Relaxed surfaces of K2Sr14Ge3Te9 (R3)

Miller indices refer to the conventional cell with roughly a = 14.0 Å, c = 17.1 Å. A slab's termination, or an adsorbate's site, needn't be the most stable one. Unless it was free, the lattice is the bulk crystal's, which may come from another functional.

A (10-11) slab (6 Ge, 4 K, 28 Sr and 18 Te atoms), relaxed in r2SCAN+rVV10 with the first 31 atoms held:
56
Lattice="9.877 0 0 -0.1548 9.8758 0 0 0 35.0982" pbc="T T F"
Te 2.251 0.121 12.23
Sr 1.325 6.731 12.619
Sr 2.88 3.33 12.733
Te 4.55 6.361 13.265
Ge 9.715 3.925 13.386
Sr 6.645 3.182 13.875
Sr 7.726 6.964 14.041
Ge 7.171 0.119 14.625
Sr 0.294 1.027 15.082
Sr 4.013 9.353 15.188
Te 0.879 7.738 15.76
Te 3.433 2.603 15.929
Sr 0.433 4.534 16.389
K 3.88 5.904 16.556
Te 7.173 5.286 17.064
Sr 7.762 8.52 17.444
Sr 6.438 2.098 17.655
Te 9.637 1.606 18.341
Te 4.6 8.916 18.401
K 1.32 8.424 19.037
Sr 3.012 2.008 19.158
Te 1.999 5.154 19.539
Sr 5.196 5.791 20.026
Sr 8.7 4.487 20.239
Ge 5.795 2.797 20.676
Te 8.113 7.754 20.715
Sr 8.718 1.141 21.59
Sr 5.217 9.666 21.577
Te 2.096 0.273 22.105
Sr 1.17 6.884 22.494
Sr 2.725 3.482 22.607
Sr 6.903 0.949 8.274
Te 0.064 1.506 8.512
Te 4.396 8.708 8.532
K 1.038 8.043 8.564
Sr 3.152 1.796 9.313
Te 2.162 4.978 9.849
Sr 5.229 5.73 10.063
Sr 8.932 4.251 10.348
Ge 6.028 2.636 10.722
Te 8.147 7.543 10.78
Sr 8.958 0.888 11.678
Sr 5.318 9.444 11.682
Ge 9.524 4.065 23.227
Te 4.313 6.525 23.213
Sr 7.459 6.887 23.796
Sr 6.537 3.176 24.085
Ge 7.196 0.087 24.491
Sr 0.328 1.151 24.804
Sr 3.945 9.585 25.046
Te 3.071 2.707 25.889
Sr 0.37 4.804 26.036
Te 1.153 7.987 26.007
K 4.008 5.846 26.731
Te 7.245 5.519 26.874
Sr 7.977 8.611 27.077

A (10-11) slab (6 Ge, 4 K, 28 Sr and 18 Te atoms), relaxed in r2SCAN+rVV10 with the first 30 atoms held:
56
Lattice="9.877 0 0 -0.1548 9.8758 0 0 0 35.1428" pbc="T T F"
Sr 8.873 0.989 12.815
Sr 5.372 9.513 12.801
Te 2.251 0.121 13.329
Sr 1.325 6.731 13.718
Sr 2.88 3.33 13.832
Te 4.55 6.361 14.364
Ge 9.715 3.925 14.485
Sr 6.645 3.182 14.974
Sr 7.726 6.964 15.14
Ge 7.171 0.119 15.724
Sr 0.294 1.027 16.181
Sr 4.013 9.353 16.287
Te 0.879 7.738 16.859
Te 3.433 2.603 17.028
Sr 0.433 4.534 17.488
K 3.88 5.904 17.655
Te 7.173 5.286 18.163
Sr 7.762 8.52 18.543
Sr 6.438 2.098 18.754
Te 9.637 1.606 19.44
Te 4.6 8.916 19.5
K 1.32 8.424 20.136
Sr 3.012 2.008 20.256
Te 1.999 5.154 20.638
Sr 5.196 5.791 21.125
Sr 8.7 4.487 21.338
Ge 5.795 2.797 21.775
Te 8.113 7.754 21.813
Sr 8.718 1.141 22.689
Sr 5.217 9.666 22.676
K 3.867 6.088 7.604
Te 7.123 5.24 8.361
Sr 7.707 8.276 8.945
Sr 6.661 2.155 9.086
Te 4.651 9.161 9.223
Te 9.712 1.187 9.464
K 1.495 8.278 10.239
Sr 3.024 1.876 10.453
Te 2.214 5.057 10.676
Sr 5.357 5.573 11.275
Sr 8.947 4.348 11.352
Ge 5.892 2.635 11.946
Te 8.238 7.576 11.978
Te 2.101 0.327 23.1
Sr 1.225 7.03 23.566
Sr 2.75 3.465 23.69
Te 4.42 6.43 24.395
Ge 9.546 4.266 24.484
Sr 6.413 3.317 24.945
Sr 7.713 7.285 25.152
Ge 7.056 0.325 25.262
Sr 0.078 1.328 26.128
Sr 3.965 9.437 26.203
Te 0.857 8.169 26.746
Te 3.318 2.6 26.841
Sr 1.41 5.108 26.91

A (10-11) slab (6 Ge, 4 K, 28 Sr and 18 Te atoms), relaxed in r2SCAN+rVV10 with the first 30 atoms held:
56
Lattice="9.877 0 0 -0.1548 9.8758 0 0 0 35.1428" pbc="T T F"
Sr 8.873 0.989 12.815
Sr 5.372 9.513 12.801
Te 2.251 0.121 13.329
Sr 1.325 6.731 13.718
Sr 2.88 3.33 13.832
Te 4.55 6.361 14.364
Ge 9.715 3.925 14.485
Sr 6.645 3.182 14.974
Sr 7.726 6.964 15.14
Ge 7.171 0.119 15.724
Sr 0.294 1.027 16.181
Sr 4.013 9.353 16.287
Te 0.879 7.738 16.859
Te 3.433 2.603 17.028
Sr 0.433 4.534 17.488
K 3.88 5.904 17.655
Te 7.173 5.286 18.163
Sr 7.762 8.52 18.543
Sr 6.438 2.098 18.754
Te 9.637 1.606 19.44
Te 4.6 8.916 19.5
K 1.32 8.424 20.136
Sr 3.012 2.008 20.256
Te 1.999 5.154 20.638
Sr 5.196 5.791 21.125
Sr 8.7 4.487 21.338
Ge 5.795 2.797 21.775
Te 8.113 7.754 21.813
Sr 8.718 1.141 22.689
Sr 5.217 9.666 22.676
K 3.913 6.02 7.621
Te 7.189 5.246 8.376
Sr 7.706 8.286 8.963
Sr 6.649 2.164 9.073
Te 4.652 9.127 9.256
Te 9.71 1.186 9.466
K 1.494 8.275 10.247
Sr 3.03 1.881 10.435
Te 2.216 5.058 10.697
Sr 8.95 4.346 11.348
Sr 5.365 5.577 11.275
Ge 5.899 2.634 11.948
Te 8.243 7.577 11.99
Te 2.101 0.327 23.104
Sr 1.225 7.028 23.561
Sr 2.755 3.463 23.684
Te 4.418 6.427 24.402
Ge 9.549 4.267 24.484
Sr 6.414 3.314 24.943
Sr 7.719 7.278 25.153
Ge 7.058 0.322 25.263
Sr 0.089 1.336 26.127
Sr 3.961 9.432 26.202
Te 0.853 8.171 26.74
Te 3.328 2.597 26.836
Sr 1.434 5.116 26.9

A (10-10) slab (9 Ge, 6 K, 42 Sr and 27 Te atoms), relaxed in r2SCAN+rVV10 with the first 33 atoms held:
84
Lattice="13.8583 0 0 0 17.3736 0 0 0 27.5069" pbc="T T F"
Sr 0.939 8.414 11.663
Sr 10.473 15.494 11.726
Sr 12.656 3.912 11.781
Sr 12.94 12.683 11.841
Sr 0.843 16.891 11.816
Sr 6.929 1.449 12.383
Sr 6.929 5.249 12.383
K 6.929 9.965 12.383
K 6.929 14.33 12.383
Te 4.288 16.705 12.781
Ge 9.613 3.599 12.928
Te 4.263 7.965 13.003
Te 9.581 12.33 12.993
Sr 11.517 9.703 13.643
Te 0.796 2.174 13.765
Te 13.06 6.539 13.782
Ge 12.988 15.181 13.787
Sr 11.322 1.101 13.86
Sr 2.552 5.309 13.937
Te 0.976 10.914 13.898
Sr 2.372 14.206 13.931
Ge 5.116 3.599 14.435
Te 8.799 7.965 14.382
Te 5.075 12.33 14.375
Te 8.594 16.705 14.471
Sr 3.454 1.101 15.45
Sr 10.463 5.309 15.397
Sr 10.548 14.206 15.556
Sr 7.868 2.623 15.664
Sr 3.544 9.703 15.726
Sr 6.011 6.892 15.841
Sr 7.772 11.1 15.816
Sr 5.726 15.494 15.781
Sr 5.138 10.077 7.9
Sr 8.003 5.517 8.041
Sr 5.748 1.455 8.122
K 0.187 2.788 8.247
K 13.766 15.846 8.229
Sr 13.632 7.351 8.546
Te 11.203 4.988 8.624
Sr 0.141 11.279 8.699
Te 2.742 0.496 8.81
Ge 2.462 9.173 8.927
Te 11.49 13.597 9.014
Te 7.483 8.256 9.471
Te 6.201 12.411 9.725
Ge 6.21 3.83 9.774
Sr 4.281 6.719 9.833
Sr 9.584 11.145 9.825
Sr 4.593 15.319 9.804
Te 7.666 16.839 9.809
Sr 9.406 2.502 10.008
Te 12.124 0.791 10.377
Te 1.839 13.769 10.445
Te 1.537 5.128 10.461
Ge 12.125 9.427 10.467
Sr 10.361 6.967 11.275
Sr 3.524 2.635 11.396
Sr 3.541 11.119 11.359
Sr 13.787 12.848 16.343
Sr 0.007 16.904 16.629
Te 11.024 10.777 16.791
K 0.062 4.274 16.856
K 13.732 8.511 16.876
Te 11.092 2.065 17.014
Te 2.818 6.554 17.041
Ge 2.73 15.031 17.068
Sr 4.608 3.787 17.61
Ge 6.083 9.515 17.71
Te 7.724 13.867 17.775
Te 6.375 0.801 17.931
Sr 8.997 8.207 17.933
Sr 4.66 12.484 17.926
Te 7.662 5.098 17.968
Sr 9.446 16.736 17.958
Te 1.97 1.986 18.32
Ge 12.075 14.921 18.29
Te 11.694 6.443 18.498
Te 1.776 10.96 18.625
Sr 3.762 16.956 19.139
Sr 10.353 12.711 19.207
Sr 10.198 3.935 19.332
Sr 3.849 8.535 19.333
Sr 0.873 14.078 19.494

A (10-14) slab (9 Ge, 6 K, 42 Sr and 27 Te atoms), relaxed in r2SCAN+rVV10 with the first 32 atoms held:
84
Lattice="13.8583 0 0 0 17.0178 0 0 0 27.7602" pbc="T T F"
Sr 4.588 2.117 11.812
Sr 0 11.958 11.79
Sr 2.552 6.078 11.864
Sr 4.393 10.451 11.965
Sr 2.372 14.664 12.059
Sr 10.463 4.705 12.361
Sr 10.473 0.158 12.521
Sr 10.383 8.956 12.506
Sr 10.548 13.136 12.613
Te 7.725 10.905 12.942
Ge 12.988 15.131 12.928
Te 7.905 2.29 13.038
Te 13.06 6.642 12.968
Sr 0.843 0.549 13.865
Sr 5.726 13.363 13.901
Sr 6.011 4.826 14.001
Te 4.263 7.86 14.044
Sr 0.939 9.273 14.011
Ge 2.683 12.177 13.997
Te 4.288 16.596 14.019
Te 2.652 3.623 14.061
Te 12.005 2.323 14.531
Te 8.799 6.564 14.513
Ge 12.045 10.761 14.51
Te 8.594 15.007 14.594
Sr 0 13.251 15.363
K 0 4.877 15.734
K 6.929 9.123 15.713
Sr 6.929 0.673 15.874
Sr 11.517 7.85 15.896
Sr 9.481 11.811 15.948
Sr 11.322 16.184 16.049
Sr 9.02 0.262 8.029
Sr 11.54 4.569 8.077
Sr 8.87 8.644 8.164
Te 5.984 1.116 8.579
Sr 3.38 3.327 8.568
Te 0.862 5.416 8.561
Sr 3.992 7.369 8.629
Sr 3.59 11.447 8.562
Sr 3.682 15.814 8.607
Te 1.243 13.696 8.849
Ge 6.043 9.615 9.009
Sr 7.723 3.845 9.739
Te 11.093 1.938 9.793
Te 11.059 10.74 9.832
Ge 9.84 6.342 9.864
Sr 12.782 7.813 9.874
Sr 7.861 11.995 9.855
Te 9.656 14.907 9.912
Sr 12.961 15.876 9.949
Te 1.914 0.833 10.308
Te 1.775 9.292 10.425
Ge 5.032 5.025 10.489
Te 5.138 13.658 10.481
Sr 6.905 7.517 11.305
K 13.851 3.393 11.468
K 6.953 16.236 11.6
Sr 9.275 3.4 16.075
Sr 3.309 14.746 16.484
Sr 3.519 10.446 16.722
Ge 6.173 3.797 16.971
Te 0.683 16.742 16.985
Sr 3.477 1.828 17.09
Sr 3.682 5.864 17.05
Te 0.87 8.155 17.141
Te 6.215 12.418 17.174
Ge 9.583 0.89 17.916
Sr 12.784 10.794 17.856
Sr 12.464 2.207 18.034
Sr 7.82 6.362 17.978
Te 11.087 5.239 18.099
Te 11.181 13.584 18.063
Te 9.842 9.275 18.213
Sr 8.192 15.12 18.179
Ge 5.256 16.459 18.398
Te 5.198 8.205 18.625
Te 1.76 12.556 18.588
Te 1.505 3.847 18.794
Sr 6.995 1.894 19.319
Sr 13.665 6.322 19.444
Sr 4.584 13.876 19.693
K 13.639 15.087 19.749
K 7.267 10.47 19.836

A (12-32) slab (9 Ge, 6 K, 42 Sr and 27 Te atoms), relaxed in r2SCAN+rVV10 with the first 33 atoms held:
84
Lattice="14.0772 0 0 0.2173 17.0165 0 0 0 27.5847" pbc="T T F"
Sr 13.457 10.388 11.64
K 1.377 14.66 11.684
Sr 13.122 1.91 11.838
Sr 1.409 6.208 11.763
Sr 10.817 7.712 11.801
Sr 3.77 3.492 12.039
Sr 10.961 16.045 12.046
Sr 3.702 11.788 12.05
Te 1.974 0.884 13.038
Te 12.558 5.151 13.148
Ge 2.012 9.374 13.08
Te 12.674 13.432 13.182
Te 6.48 2.208 13.538
Te 8.259 6.459 13.486
Sr 4.536 7.461 13.522
Te 6.418 10.824 13.648
Sr 9.911 11.685 13.599
Te 8.336 14.902 13.704
K 4.969 16.1 13.704
Sr 9.885 3.253 13.852
Ge 11.692 0.743 14.534
Te 11.841 9.205 14.593
Ge 2.869 4.992 14.68
Te 2.977 13.571 14.726
Sr 0.511 7.397 15.049
Sr 0.36 15.987 14.999
Sr 0.284 3.22 15.14
Sr 0.446 11.439 15.069
Sr 6.419 4.745 15.661
K 8.416 9.017 15.705
Sr 8.448 0.565 15.784
Sr 3.778 2.069 15.822
Sr 6.3 13.284 15.859
Sr 6.076 7.695 7.968
Sr 3.739 13.135 8.14
Sr 10.636 0.312 8.246
Sr 3.518 4.658 8.283
Sr 10.919 9.25 8.311
Te 8.992 6.758 8.897
Te 5.488 10.719 9.044
Te 5.271 2.189 9.169
K 11.939 4.807 9.216
Te 1.107 12.049 9.348
Ge 9.384 15.132 9.396
Te 13.54 7.82 9.513
Te 13.624 16.43 9.581
Sr 11.82 13.307 9.659
Sr 2.479 0.565 9.77
Te 1.04 3.509 9.775
Sr 2.608 9.028 9.824
Ge 4.609 6.537 10.391
Te 4.686 14.909 10.497
Te 9.88 2.363 10.616
Sr 7.72 12.956 10.603
Ge 10.129 10.698 10.734
Sr 7.21 0.094 10.757
Sr 7.264 4.577 10.751
Sr 7.417 8.936 11.175
Sr 3.919 10.376 16.026
Sr 10.965 14.765 16.084
Sr 10.843 6.184 16.522
Ge 8.948 3.713 17.031
Te 5.632 7.78 17.076
Te 9.155 12.181 17.063
Te 5.83 16.575 17.163
Sr 11.535 2.085 17.488
Sr 2.875 6.086 17.555
Te 1.297 9.179 17.649
Te 0.992 0.661 17.69
Te 13.664 5.041 17.752
Te 14.034 13.399 17.812
Sr 3.152 14.858 17.757
K 11.97 10.337 18.065
Ge 4.978 12.452 18.6
Ge 10.048 16.576 18.601
Te 4.836 3.742 18.789
Sr 7.104 10.239 18.847
Sr 7.549 1.741 19.001
Sr 7.545 5.765 18.95
Te 9.619 8.126 19.013
Sr 7.743 14.507 19.013
Sr 12.86 15.898 19.382
Sr 2.279 11.5 19.503
K 1.583 3.126 19.843
